Relaxed structures from a DFT study of interstitial H in amorphous In2O3

They can include metastable forms and reference structures, such as a clean host or a free molecule. Learned potentials proposed many of the starting structures, and made any amorphous part.

A periodic cell (HIn72O108, charge +1), relaxed in HSE06:
181
Lattice="13.4489 0 0 0 13.4489 0 0 0 13.4489" pbc="T T T"
In 5.1 0.55 0.135
O 9.014 3.853 0.156
In 2.309 7.617 0.233
In 2.196 12.467 0.201
In 5.065 10.269 0.281
In 13.283 10.376 0.367
O 9.728 0.581 0.454
O 3.968 6.433 0.515
In 10.692 8.284 0.83
O 12.186 1.692 0.883
In 8.16 12.389 1.045
O 3.269 0.611 1.059
O 6.875 0.673 1.064
O 7.09 7.524 1.085
In 11.655 13.122 1.145
In 7.97 5.487 1.201
O 6.968 10.653 1.246
O 3.517 11.301 1.164
In 10.19 2.548 1.252
O 1.414 9.172 1.293
O 0.406 12.328 1.34
O 0.997 6.362 1.4
In 2.126 2.243 1.512
In 12.673 5.034 1.607
O 3.507 3.834 1.754
O 4.473 8.934 1.769
O 11.623 6.763 2.046
O 12.232 9.474 1.955
O 10.258 11.73 2.084
O 0.682 3.63 2.2
In 5.089 7.037 2.171
O 6.155 5.132 2.536
In 7.538 9.125 2.551
O 11.334 3.679 2.733
O 9.58 8.684 2.679
In 2.87 9.98 2.699
In 0.007 7.879 2.789
H 9.767 12.231 2.775
O 8.83 2.702 2.868
In 2.004 5.181 2.931
In 7.396 1.309 3.075
O 8.224 12.877 3.106
In 12.802 2.253 3.219
O 8.873 5.636 3.157
O 12.015 0.271 3.33
O 1.349 1.256 3.32
In 4.78 3.822 3.446
In 0.565 12.747 3.421
In 11.076 10.154 3.478
O 3.542 6.433 3.567
O 5.539 1.963 3.69
In 10.402 6.965 3.818
O 6.452 7.676 3.821
O 0.258 5.939 3.866
O 1.421 8.79 4.044
O 2.141 11.566 3.996
In 9.842 3.834 4.34
In 7.078 5.782 4.356
O 12.8 11.277 4.379
O 2.918 3.75 4.466
O 11.91 8.363 4.451
O 3.932 9.662 4.545
O 7.353 10.111 4.459
O 9.98 11.118 4.92
In 7.527 12.193 4.923
O 5.457 12.607 4.879
O 13.39 3.055 5.12
In 2.897 7.715 5.155
In 1.855 2.072 5.254
O 5.514 4.582 5.349
O 10.97 5.44 5.304
In 11.488 12.672 5.293
O 7.595 0.892 5.412
In 5.731 9.072 5.373
In 3.672 11.774 5.443
In 0.838 10.197 5.529
In 5.429 1.088 5.576
O 10.446 2.261 5.598
O 8.23 4.675 5.711
In 13.209 5.239 5.716
O 9.534 7.765 5.698
O 13.335 0.313 5.87
O 3.295 0.689 6.085
In 8.822 9.716 6.082
O 4.706 7.427 6.246
In 3.534 4.741 6.304
O 1.984 6.075 6.323
In 11.55 8.283 6.529
In 12.196 2.216 6.764
O 2.038 8.817 6.815
O 2.009 11.471 6.801
In 9.068 1.302 6.928
O 12.736 9.924 6.898
O 4.769 10.67 6.925
O 7.865 11.462 6.886
In 9.412 5.964 6.963
O 10.44 13.069 6.976
O 2.355 3.084 7.125
In 6.628 4.064 7.147
O 7.119 8.771 7.071
O 12.929 6.855 7.18
O 5.485 2.198 7.348
O 12.864 4.128 7.525
In 0.964 13.122 7.544
O 10.181 10.093 7.867
O 4.772 5.053 7.971
O 7.444 5.943 8.022
In 5.72 7.23 8.001
In 1.397 7.3 8.093
In 3.252 9.923 8.143
In 3.579 1.626 8.181
O 8.049 2.884 8.18
O 10.511 7.397 8.241
In 6.47 10.556 8.187
O 0.044 1.507 8.352
O 10.779 1.806 8.369
O 10.261 4.758 8.413
In 9.3 12.021 8.47
O 8.134 0.272 8.568
In 0.952 3.41 8.802
In 12.043 5.707 8.781
In 12.243 10.347 8.828
O 2.404 0.073 9.021
O 5.257 9.034 9.039
O 13.131 12.211 9.078
In 6.741 1.576 9.344
O 0.913 5.653 9.264
In 9.372 8.741 9.387
In 9.736 3.136 9.531
O 2.832 8.174 9.463
In 11.918 0.642 9.696
O 2.906 3.037 9.718
O 0.167 8.938 9.688
O 8.191 10.491 9.72
O 5.861 11.865 9.67
O 4.817 1.091 9.872
O 2.745 11.009 9.915
In 4.409 4.607 9.981
In 7.479 5.679 10.104
O 5.482 6.497 10.19
O 6.319 3.816 10.267
O 10.406 12.604 10.335
O 11.046 9.559 10.436
In 4.122 12.618 10.381
O 8.265 7.516 10.688
In 1.102 12.589 10.653
O 0.178 3.623 10.791
O 11.716 6.124 10.833
In 4.748 8.29 10.879
O 8.914 4.448 10.982
In 1.855 9.361 10.971
O 7.783 1.571 11.243
O 10.814 2.062 11.151
In 12.481 7.98 11.158
O 13.237 0.606 11.297
In 1.178 5.336 11.315
In 6.945 11.269 11.309
In 2.944 2.146 11.605
O 3.203 4.792 11.69
In 9.479 0.529 11.789
O 2.733 13.446 11.791
O 1.088 7.307 11.922
In 10.346 10.911 11.902
O 6.233 9.383 12.079
In 7.361 3.312 12.183
O 1.131 11.045 12.188
In 10.403 5.162 12.284
O 3.449 8.952 12.317
In 12.879 2.413 12.38
O 8.532 12.099 12.37
O 5.296 12.198 12.423
O 4.756 2.46 12.679
In 7.91 8.13 12.676
O 12.225 8.768 12.945
O 1.487 2.519 13.007
O 6.496 4.877 13.146
O 9.402 9.468 13.072
O 11.777 11.719 13.081
O 12.002 4.277 13.225
In 4.443 4.514 13.414
O 9.443 6.647 13.394

A periodic cell (HIn72O108, charge -1), relaxed in r2SCAN:
181
Lattice="13.4489 0 0 0 13.4489 0 0 0 13.4489" pbc="T T T"
In 5.082 0.593 0.122
O 9.336 6.696 0.053
O 8.926 3.842 0.181
In 2.373 7.714 0.316
In 5.026 10.246 0.281
In 2.199 12.532 0.308
O 3.984 6.436 0.433
In 13.243 10.485 0.373
O 9.734 0.609 0.473
O 6.847 1.51 0.621
In 10.665 8.326 0.819
O 12.258 1.696 0.916
O 3.279 0.699 1.109
O 6.966 7.475 1.091
In 8.537 11.929 1.076
In 10.289 2.609 1.177
In 7.875 5.452 1.19
O 6.966 10.481 1.199
In 11.645 13.145 1.189
O 1.371 9.275 1.298
O 3.599 11.396 1.26
O 0.991 6.438 1.386
In 2.019 2.288 1.479
O 0.38 12.361 1.465
In 12.651 5.088 1.583
O 3.458 3.855 1.686
O 4.256 8.849 1.696
O 12.215 9.475 1.934
O 10.393 11.61 1.913
O 11.573 6.795 2.02
O 0.631 3.695 2.202
In 5.035 6.998 2.157
O 6.111 5.062 2.486
In 7.487 9.006 2.572
In 7.383 1.37 2.688
O 9.542 8.685 2.692
In 2.824 10.042 2.728
O 7.717 12.827 2.744
O 8.917 2.646 2.831
O 11.325 3.754 2.754
In 13.418 7.934 2.783
In 1.98 5.197 2.903
O 8.824 5.626 3.168
O 1.292 1.331 3.269
In 12.762 2.321 3.288
O 11.935 0.345 3.404
In 4.723 3.71 3.379
In 11.003 10.249 3.431
O 5.569 1.874 3.569
O 3.508 6.431 3.569
In 0.536 12.805 3.567
O 0.196 5.988 3.789
In 10.364 6.971 3.832
O 6.364 7.618 3.832
O 1.365 8.814 4.081
O 2.11 11.564 4.06
In 9.797 3.816 4.318
O 2.85 3.71 4.414
In 7.016 5.719 4.35
O 7.318 10.044 4.432
O 11.817 8.443 4.456
O 3.905 9.632 4.542
O 12.693 11.296 4.473
In 7.621 12.159 4.749
O 9.787 11.265 4.823
O 5.511 12.497 4.875
O 13.287 3.139 5.228
In 2.871 7.729 5.152
In 11.361 12.796 5.213
O 7.715 0.794 5.322
In 1.755 1.999 5.289
O 5.494 4.472 5.258
O 10.955 5.387 5.32
In 5.685 9.056 5.407
In 5.548 1.009 5.48
In 3.663 11.814 5.492
O 0.28 0.272 5.614
In 0.784 10.19 5.59
O 10.421 2.276 5.651
O 8.203 4.627 5.717
In 13.223 5.308 5.657
O 9.5 7.685 5.732
O 3.376 0.602 6.03
In 8.787 9.666 6.031
In 3.526 4.712 6.239
O 1.906 6.035 6.238
O 4.675 7.351 6.246
In 11.516 8.235 6.575
H 12.897 6.97 6.676
In 9.044 1.218 6.938
O 2.032 8.72 6.884
O 4.736 10.635 6.942
O 1.994 11.407 6.871
O 7.852 11.41 6.85
In 11.917 2.761 7.02
In 9.436 5.819 7.016
O 7.102 8.697 7.049
O 12.801 9.783 7.044
O 10.526 13.004 7.033
O 2.435 3.012 7.062
In 6.624 4.012 7.138
O 5.54 2.11 7.271
In 0.946 13.177 7.479
O 13.058 4.499 7.64
O 10.157 9.902 7.745
O 4.856 5.004 7.848
In 5.765 7.149 7.994
In 3.647 1.489 8.108
O 8.052 2.833 8.133
O 7.507 5.863 8.133
O 13.39 1.671 8.164
In 1.628 7.112 8.158
In 3.187 9.955 8.192
In 6.463 10.516 8.176
O 10.435 4.4 8.274
O 10.57 7.175 8.267
In 9.278 11.929 8.448
O 8.086 0.176 8.541
O 10.653 1.736 8.452
In 1.094 3.417 8.75
In 12.175 10.476 8.856
O 2.334 0.079 8.966
O 5.252 8.97 8.998
O 13.122 12.338 8.992
O 2.268 5.345 9.123
In 11.898 5.543 9.197
In 6.741 1.576 9.311
In 9.31 8.564 9.342
O 0.027 6.878 9.48
In 11.958 0.633 9.63
O 2.782 8.29 9.594
O 2.913 2.8 9.676
In 9.574 2.998 9.681
O 8.206 10.393 9.663
O 5.895 11.757 9.732
O 4.871 0.96 9.798
In 4.209 4.576 9.834
O 2.813 11.091 9.996
O 6.159 3.686 10.221
O 5.34 6.438 10.175
O 0.106 9.703 10.188
In 7.279 5.536 10.284
O 10.932 9.464 10.311
O 10.469 12.516 10.265
In 4.22 12.589 10.521
O 13.434 4.03 10.57
In 1.157 12.601 10.628
O 8.129 7.45 10.701
In 4.72 8.289 10.856
O 8.902 4.461 10.957
In 1.313 5.63 11.022
O 13.427 0.808 11.108
O 8.051 1.68 11.067
O 11.364 6.329 11.078
In 12.549 8.059 11.069
In 1.895 9.507 11.141
O 10.922 2.013 11.217
In 7.048 11.197 11.324
In 2.871 2.178 11.619
O 3.101 4.638 11.693
O 2.804 0.041 11.845
In 9.588 0.437 11.82
In 10.523 10.761 11.913
O 1.138 7.474 11.997
O 6.226 9.366 12.061
In 12.826 2.513 12.281
O 1.232 11.23 12.349
In 7.166 2.989 12.443
In 10.235 5.183 12.375
O 3.537 9.061 12.387
O 8.63 12.043 12.369
O 5.391 12.222 12.482
O 4.739 2.468 12.587
In 7.857 8.116 12.694
O 12.032 9.04 12.8
O 11.869 11.926 12.914
O 1.374 2.569 12.973
O 6.489 4.889 12.979
O 9.306 9.534 13.139
O 11.817 4.185 13.309
In 4.423 4.52 13.325

A periodic cell (HIn72O108, charge -1), relaxed in HSE06:
181
Lattice="13.4489 0 0 0 13.4489 0 0 0 13.4489" pbc="T T T"
O 9.35 6.672 0.044
In 5.064 0.608 0.103
O 8.931 3.834 0.188
In 2.301 7.657 0.276
In 5.072 10.261 0.294
In 2.197 12.527 0.303
In 13.269 10.454 0.378
O 9.723 0.579 0.455
O 3.938 6.447 0.493
O 6.814 1.521 0.63
In 10.691 8.3 0.804
O 12.214 1.681 0.88
O 3.267 0.695 1.093
O 6.988 7.471 1.076
In 8.563 11.991 1.089
In 10.267 2.579 1.185
In 7.877 5.457 1.19
O 7.038 10.51 1.17
O 3.589 11.372 1.22
In 11.669 13.13 1.172
O 1.429 9.245 1.301
O 0.95 6.423 1.403
In 2.019 2.289 1.484
O 0.387 12.35 1.469
In 12.633 5.068 1.574
O 3.453 3.849 1.705
O 4.464 8.946 1.812
O 12.239 9.456 1.937
O 10.407 11.637 1.935
O 11.572 6.777 2.036
O 0.624 3.698 2.208
In 5.03 7.014 2.173
O 6.093 5.08 2.502
In 7.474 9.02 2.549
In 7.357 1.386 2.681
O 11.324 3.722 2.745
O 9.537 8.68 2.658
In 2.869 10.033 2.724
O 8.92 2.617 2.844
In 13.412 7.913 2.815
O 7.724 12.858 2.759
In 1.967 5.2 2.917
O 8.815 5.614 3.162
O 1.288 1.342 3.262
In 12.77 2.327 3.314
O 11.951 0.354 3.421
In 4.715 3.729 3.4
In 11 10.229 3.405
O 5.587 1.913 3.604
O 3.47 6.47 3.558
In 0.546 12.809 3.579
O 0.217 5.993 3.829
In 10.34 6.977 3.82
O 6.389 7.614 3.831
O 2.126 11.567 4.034
O 1.353 8.819 4.094
In 9.794 3.819 4.309
In 7.011 5.719 4.343
O 2.851 3.721 4.431
O 11.795 8.441 4.445
O 7.301 10.051 4.414
O 12.689 11.311 4.479
O 3.88 9.636 4.58
In 7.584 12.156 4.745
O 9.775 11.226 4.799
O 5.489 12.504 4.871
O 13.285 3.144 5.238
In 2.848 7.731 5.173
In 11.295 12.755 5.162
In 1.771 1.997 5.292
O 5.476 4.505 5.267
O 10.932 5.399 5.3
O 7.701 0.767 5.359
In 5.675 9.042 5.376
In 5.548 1.007 5.491
In 3.65 11.82 5.495
O 0.371 0.301 5.608
In 0.773 10.189 5.586
O 10.4 2.319 5.672
O 8.186 4.64 5.71
In 13.207 5.307 5.676
O 9.491 7.702 5.721
O 3.402 0.613 6.038
In 8.761 9.67 6.029
O 4.659 7.368 6.246
In 3.515 4.71 6.265
O 1.909 6.038 6.272
In 11.492 8.248 6.554
H 12.846 6.955 6.68
O 7.837 11.407 6.85
In 9.04 1.229 6.94
O 2.016 8.719 6.905
O 1.966 11.409 6.856
In 11.927 2.739 7.013
In 9.421 5.83 6.993
O 7.068 8.714 7.01
O 12.784 9.774 7.032
O 4.707 10.672 6.977
O 10.501 13.018 6.984
O 2.43 3.008 7.072
In 6.613 4.019 7.131
O 5.536 2.132 7.259
In 0.932 13.179 7.481
O 13.038 4.477 7.651
O 10.146 9.917 7.742
O 4.853 5.011 7.857
In 5.756 7.158 7.978
In 3.651 1.491 8.107
O 8.041 2.844 8.14
O 7.492 5.879 8.11
O 13.377 1.664 8.169
In 1.653 7.116 8.187
O 10.544 7.2 8.245
In 3.164 9.976 8.184
In 6.449 10.513 8.171
O 10.404 4.439 8.278
In 9.275 11.933 8.428
O 10.658 1.751 8.45
O 8.11 0.192 8.554
In 1.094 3.4 8.754
In 12.223 10.449 8.861
O 2.311 0.103 8.951
O 5.291 8.948 9.005
O 13.118 12.329 8.996
O 2.281 5.343 9.137
In 11.868 5.597 9.14
In 6.752 1.586 9.312
In 9.333 8.594 9.359
O 0.029 6.857 9.46
In 11.944 0.63 9.632
O 2.805 8.325 9.588
O 4.896 0.922 9.742
O 2.929 2.802 9.687
In 9.58 3.017 9.666
O 8.217 10.402 9.657
In 4.223 4.583 9.849
O 5.89 11.71 9.759
O 2.814 11.118 9.99
O 6.165 3.707 10.231
In 7.296 5.547 10.24
O 5.354 6.44 10.192
O 0.14 9.652 10.18
O 10.967 9.481 10.312
O 10.457 12.535 10.267
In 4.242 12.591 10.534
O 0.045 3.967 10.593
In 1.173 12.632 10.62
O 8.153 7.45 10.694
In 4.737 8.294 10.854
O 8.893 4.461 10.956
In 1.31 5.582 11.012
O 13.392 0.784 11.117
O 8.021 1.682 11.087
O 11.38 6.307 11.052
In 12.574 8.032 11.073
In 1.926 9.531 11.139
O 10.901 2.012 11.204
In 7.064 11.183 11.329
In 2.854 2.197 11.63
O 3.115 4.648 11.709
O 2.811 0.052 11.832
In 9.562 0.443 11.802
In 10.522 10.777 11.897
O 1.145 7.419 11.963
O 6.239 9.366 12.073
In 12.817 2.503 12.278
O 1.233 11.237 12.34
In 10.242 5.174 12.359
O 3.538 9.019 12.392
O 8.64 12.03 12.367
In 7.164 2.999 12.457
O 5.4 12.244 12.483
O 4.709 2.473 12.59
In 7.882 8.108 12.686
O 12.104 8.971 12.823
O 11.877 11.864 12.941
O 1.362 2.539 12.986
O 6.464 4.853 13.049
O 9.367 9.482 13.077
O 11.831 4.196 13.286
In 4.407 4.533 13.353

A periodic cell (HIn72O108, charge -1), relaxed in r2SCAN:
181
Lattice="13.4489 0 0 0 13.4489 0 0 0 13.4489" pbc="T T T"
O 9.327 6.713 0.082
In 5.109 0.597 0.154
O 8.959 3.869 0.225
In 5 10.254 0.316
In 2.196 12.54 0.323
O 4.008 6.452 0.436
In 2.377 7.72 0.356
In 13.235 10.487 0.416
O 9.722 0.614 0.509
O 6.857 1.529 0.698
O 12.226 1.717 0.95
In 10.64 8.343 0.877
O 6.965 7.494 1.135
In 8.513 11.945 1.116
O 3.32 0.67 1.157
In 10.253 2.597 1.245
In 7.886 5.476 1.235
In 11.63 13.144 1.217
O 1.344 9.267 1.341
O 6.939 10.497 1.25
O 3.558 11.378 1.292
O 1.008 6.435 1.428
In 2.086 2.272 1.538
O 0.374 12.372 1.477
In 12.663 5.097 1.629
O 3.484 3.869 1.714
O 4.219 8.839 1.712
O 10.369 11.617 1.95
O 11.569 6.806 2.047
O 12.199 9.484 1.975
O 0.655 3.68 2.203
In 5.03 7.006 2.183
O 6.12 5.076 2.513
In 7.479 9.027 2.622
O 9.533 8.7 2.743
In 7.378 1.385 2.775
O 11.327 3.759 2.773
In 13.419 7.934 2.807
In 2.801 10.033 2.766
O 7.718 12.843 2.796
O 8.894 2.687 2.892
In 1.978 5.189 2.947
In 12.778 2.302 3.238
O 8.824 5.651 3.207
O 1.311 1.295 3.297
O 11.938 0.333 3.418
In 4.734 3.73 3.414
In 10.99 10.262 3.468
O 5.548 1.881 3.617
O 3.517 6.419 3.595
In 0.52 12.79 3.587
O 0.166 5.959 3.8
In 10.376 6.982 3.871
O 6.354 7.64 3.865
O 1.37 8.796 4.108
O 2.09 11.56 4.102
O 2.857 3.676 4.43
In 9.821 3.848 4.371
In 7.004 5.739 4.378
O 11.834 8.448 4.492
O 7.314 10.068 4.486
O 12.689 11.289 4.48
O 3.902 9.639 4.565
In 7.617 12.188 4.798
O 9.789 11.278 4.88
O 5.508 12.51 4.924
O 13.329 3.094 5.172
In 2.875 7.71 5.194
In 1.784 1.966 5.3
O 5.482 4.493 5.295
In 11.381 12.786 5.261
O 7.708 0.831 5.359
O 10.942 5.432 5.358
In 5.538 1.021 5.527
In 5.684 9.083 5.453
In 3.663 11.799 5.518
O 10.446 2.255 5.636
In 0.78 10.171 5.618
O 0.205 0.267 5.691
O 8.183 4.653 5.749
In 13.243 5.281 5.686
O 9.481 7.749 5.744
O 3.364 0.582 6.069
In 8.771 9.718 6.097
O 1.932 6.001 6.222
In 3.503 4.668 6.275
O 4.694 7.393 6.272
In 11.498 8.327 6.589
In 12.099 2.466 6.886
O 1.993 8.707 6.899
O 2 11.388 6.898
O 7.817 11.461 6.898
In 9.053 1.29 6.972
In 9.319 5.936 7.029
O 12.731 9.918 7.038
O 4.719 10.614 6.969
O 2.412 2.978 7.098
O 12.927 6.879 7.093
O 7.117 8.732 7.147
O 10.527 13.074 7.068
In 6.603 4.041 7.183
O 5.531 2.142 7.298
In 0.968 13.117 7.537
O 13.029 4.251 7.607
O 10.125 10.025 7.83
O 4.813 5.026 7.877
In 5.709 7.171 8.047
In 3.65 1.495 8.147
O 0.017 1.55 8.238
O 8.067 2.887 8.176
O 7.439 5.901 8.167
In 1.425 7.101 8.159
In 3.16 9.9 8.22
In 6.426 10.544 8.223
O 10.444 7.33 8.293
O 10.732 1.841 8.45
O 10.293 4.616 8.363
In 9.254 11.992 8.482
O 8.109 0.257 8.591
In 11.936 5.736 8.679
In 1.075 3.371 8.836
In 12.123 10.478 8.911
O 2.389 0.035 9.023
O 5.19 8.992 9.046
O 2.155 5.348 9.148
O 13.115 12.311 9.063
In 6.749 1.646 9.373
In 9.208 8.657 9.382
O 2.697 8.233 9.595
In 11.94 0.639 9.673
O 2.932 2.803 9.709
In 9.646 3.093 9.682
O 8.154 10.464 9.724
O 4.887 0.98 9.828
In 4.163 4.612 9.849
O 13.329 6.688 9.799
O 5.846 11.78 9.765
O 2.767 11.047 10.018
O 0.065 9.567 10.14
O 6.138 3.725 10.222
O 5.317 6.455 10.217
In 7.266 5.548 10.328
O 10.448 12.541 10.302
O 10.878 9.447 10.393
In 4.146 12.61 10.48
O 0.127 3.857 10.734
In 1.128 12.592 10.685
O 8.118 7.461 10.754
In 4.678 8.292 10.904
O 8.921 4.502 11.006
O 8.018 1.703 11.138
In 1.283 5.577 11.113
In 1.845 9.467 11.15
O 13.371 0.757 11.186
O 10.903 2.035 11.237
In 12.485 8.042 11.157
H 11.257 6.481 11.407
In 6.987 11.246 11.378
In 2.883 2.194 11.66
O 3.111 4.625 11.73
In 9.566 0.471 11.849
O 2.788 0.037 11.872
In 10.469 10.789 11.959
O 1.121 7.461 12.065
O 6.197 9.383 12.097
In 12.853 2.504 12.33
In 10.25 5.201 12.42
O 3.5 9.073 12.412
O 1.203 11.2 12.368
O 8.602 12.068 12.407
In 7.178 2.994 12.527
O 5.366 12.226 12.528
O 4.762 2.473 12.626
In 7.829 8.141 12.737
O 12.016 9.029 12.861
O 6.512 4.902 13.013
O 11.849 11.912 12.954
O 1.402 2.469 13.051
O 9.281 9.552 13.198
O 11.885 4.265 13.289
In 4.443 4.53 13.354

A periodic cell (HIn72O108, charge -1), relaxed in HSE06:
181
Lattice="13.4489 0 0 0 13.4489 0 0 0 13.4489" pbc="T T T"
In 5.086 0.599 0.14
O 9.329 6.69 0.083
O 8.963 3.858 0.252
In 2.346 7.693 0.331
In 5.029 10.26 0.328
In 2.192 12.524 0.313
In 13.251 10.457 0.418
O 9.719 0.6 0.492
O 3.967 6.435 0.485
O 6.813 1.526 0.739
O 12.2 1.702 0.938
In 10.663 8.318 0.868
O 3.297 0.663 1.131
O 6.976 7.493 1.124
In 8.527 11.98 1.136
In 7.88 5.486 1.243
O 6.983 10.508 1.249
In 11.646 13.13 1.207
In 10.244 2.571 1.265
O 1.377 9.248 1.338
O 3.553 11.361 1.264
O 0.982 6.43 1.437
In 2.079 2.269 1.535
O 0.377 12.358 1.48
In 12.654 5.084 1.618
O 3.483 3.849 1.725
O 4.302 8.877 1.744
O 12.214 9.469 1.98
O 10.375 11.639 1.971
O 11.57 6.788 2.061
O 0.65 3.683 2.201
In 5.024 7.015 2.191
O 6.108 5.09 2.53
In 7.485 9.028 2.616
O 9.537 8.693 2.721
In 7.365 1.39 2.796
O 11.33 3.739 2.771
In 13.421 7.919 2.823
In 2.823 10.028 2.758
O 7.73 12.86 2.817
O 8.907 2.655 2.916
In 1.972 5.191 2.945
O 8.815 5.648 3.209
O 1.305 1.303 3.289
In 12.786 2.305 3.252
O 11.951 0.34 3.437
In 4.727 3.742 3.428
In 10.995 10.247 3.453
O 3.491 6.439 3.584
In 0.53 12.793 3.594
O 5.568 1.915 3.655
O 0.187 5.959 3.823
In 10.365 6.986 3.864
O 6.368 7.644 3.857
O 1.365 8.802 4.112
O 2.102 11.563 4.082
O 2.857 3.678 4.438
In 9.819 3.86 4.369
In 6.994 5.745 4.376
O 11.825 8.442 4.48
O 7.313 10.069 4.483
O 12.689 11.301 4.489
O 3.896 9.645 4.572
In 7.59 12.181 4.805
O 9.792 11.244 4.87
O 5.494 12.517 4.93
O 13.326 3.095 5.181
In 2.869 7.714 5.197
In 11.34 12.757 5.23
In 1.788 1.958 5.302
O 5.471 4.521 5.297
O 10.929 5.449 5.346
O 7.7 0.806 5.388
In 5.682 9.089 5.436
In 5.539 1.021 5.54
In 3.654 11.802 5.517
In 0.778 10.171 5.615
O 0.282 0.284 5.686
O 10.426 2.307 5.669
In 13.251 5.275 5.692
O 9.491 7.773 5.746
O 8.169 4.684 5.752
O 3.382 0.592 6.075
In 8.766 9.728 6.111
O 1.944 6.004 6.236
In 3.497 4.661 6.281
O 4.69 7.42 6.264
In 11.504 8.316 6.566
In 12.097 2.472 6.888
O 1.987 8.706 6.899
O 1.984 11.39 6.884
O 7.809 11.462 6.907
In 9.047 1.299 6.974
In 9.312 5.959 7.02
O 12.726 9.896 7.029
O 4.704 10.631 6.983
O 10.506 13.091 7.027
O 2.409 2.975 7.099
O 12.931 6.876 7.083
O 7.098 8.751 7.118
In 6.594 4.055 7.185
O 5.524 2.175 7.277
In 0.963 13.119 7.541
O 13.022 4.252 7.613
O 4.804 5.05 7.87
O 10.127 10.063 7.854
In 5.7 7.178 8.029
In 3.654 1.5 8.137
O 0.001 1.552 8.236
O 8.068 2.901 8.18
O 7.431 5.921 8.15
In 1.435 7.101 8.159
In 3.151 9.904 8.207
In 6.417 10.537 8.223
O 10.442 7.361 8.277
O 10.737 1.851 8.449
O 10.283 4.666 8.375
In 9.246 12.007 8.479
O 8.127 0.281 8.611
In 11.936 5.762 8.654
In 1.078 3.362 8.83
In 12.149 10.459 8.904
O 2.37 0.053 9.016
O 5.202 8.973 9.04
O 2.155 5.347 9.145
O 13.104 12.308 9.062
In 6.759 1.676 9.389
In 9.241 8.682 9.409
O 2.7 8.251 9.572
In 11.926 0.643 9.674
O 2.942 2.802 9.712
In 9.665 3.124 9.656
O 8.156 10.468 9.729
O 4.912 0.937 9.752
In 4.171 4.619 9.843
O 13.323 6.676 9.794
O 5.82 11.719 9.793
O 2.759 11.061 9.999
O 0.08 9.547 10.137
O 6.133 3.749 10.162
O 5.332 6.459 10.226
In 7.279 5.55 10.289
O 10.428 12.57 10.315
O 10.908 9.471 10.41
In 4.143 12.613 10.464
O 0.166 3.829 10.738
In 1.127 12.608 10.679
O 8.138 7.459 10.751
In 4.7 8.298 10.896
O 8.911 4.489 11.008
In 1.29 5.558 11.094
In 1.866 9.476 11.132
O 13.338 0.742 11.192
O 7.948 1.679 11.198
O 10.876 2.042 11.221
In 12.51 8.033 11.159
H 11.244 6.464 11.388
In 6.987 11.241 11.388
In 2.863 2.204 11.661
O 3.124 4.635 11.725
In 9.537 0.483 11.837
O 2.787 0.039 11.851
O 1.142 7.428 12.038
In 10.454 10.813 11.952
O 6.211 9.381 12.112
In 12.844 2.5 12.326
In 10.241 5.187 12.419
O 3.504 9.043 12.395
O 1.202 11.202 12.356
O 8.602 12.057 12.418
O 5.376 12.237 12.536
O 4.733 2.464 12.621
In 7.196 2.975 12.603
In 7.851 8.136 12.733
O 12.081 8.952 12.892
O 11.85 11.856 12.983
O 1.39 2.457 13.052
O 6.491 4.85 13.073
O 9.33 9.509 13.158
O 11.888 4.269 13.274
In 4.424 4.526 13.364
